Relaxed structures: Rb2CuNiCl6

In Rb2CuNiCl6, every Rb atom was replaced by Na, K, Cs or Tl. Each began in the structure of Rb2CuNiCl6, and the atoms and the lattice relaxed within its symmetry.

Rb2CuNiCl6 (P-3m1), spin-polarized, unstable to distortion according to a learned potential, relaxed in LDA (SIESTA) (doubtful):
{"group": "P-3m1", "cell": {"a": 6.648, "c": 5.706}, "sites": [["Cl", "6i", 0.1643, 0.3285, 0.7385], ["Cu", "1a", 0, 0, 0], ["Ni", "1b", 0, 0, 0.5], ["Rb", "2d", "1/3", "2/3", 0.2458]]}

Tl2CuNiCl6 (P-3m1), spin-polarized, unstable to distortion according to a learned potential, relaxed in PBEsol (Quantum ESPRESSO) (doubtful):
{"group": "P-3m1", "cell": {"a": 6.701, "c": 5.713}, "sites": [["Cl", "6i", 0.163, 0.3261, 0.7407], ["Cu", "1a", 0, 0, 0], ["Ni", "1b", 0, 0, 0.5], ["Tl", "2d", "1/3", "2/3", 0.263]]}

Tl2CuNiCl6 (P-3m1), spin-polarized, unstable to distortion according to a learned potential, relaxed in LDA (SIESTA) (doubtful):
{"group": "P-3m1", "cell": {"a": 6.575, "c": 5.635}, "sites": [["Cl", "6i", 0.1663, 0.3325, 0.7373], ["Cu", "1a", 0, 0, 0], ["Ni", "1b", 0, 0, 0.5], ["Tl", "2d", "1/3", "2/3", 0.2523]]}

Cs2CuNiCl6 (P-3m1), held on the lattice of Rb2CuNiCl6, spin-polarized, relaxed in r2SCAN (VASP):
{"group": "P-3m1", "cell": {"a": 6.96, "c": 5.903}, "sites": [["Cl", "6i", 0.1579, 0.3157, 0.7468], ["Cs", "2d", "1/3", "2/3", 0.2456], ["Cu", "1a", 0, 0, 0], ["Ni", "1b", 0, 0, 0.5]]}

Cs2CuNiCl6 (P-3m1), held on the lattice of Rb2CuNiCl6, spin-polarized, relaxed in PBEsol (Quantum ESPRESSO) (doubtful):
{"group": "P-3m1", "cell": {"a": 6.835, "c": 5.815}, "sites": [["Cl", "6i", 0.159, 0.3179, 0.7414], ["Cs", "2d", "1/3", "2/3", 0.243], ["Cu", "1a", 0, 0, 0], ["Ni", "1b", 0, 0, 0.5]]}

Cs2CuNiCl6 (P-3m1), held on the lattice of Rb2CuNiCl6, spin-polarized, relaxed in LDA (SIESTA) (doubtful):
{"group": "P-3m1", "cell": {"a": 6.648, "c": 5.706}, "sites": [["Cl", "6i", 0.1635, 0.3271, 0.7377], ["Cs", "2d", "1/3", "2/3", 0.238], ["Cu", "1a", 0, 0, 0], ["Ni", "1b", 0, 0, 0.5]]}
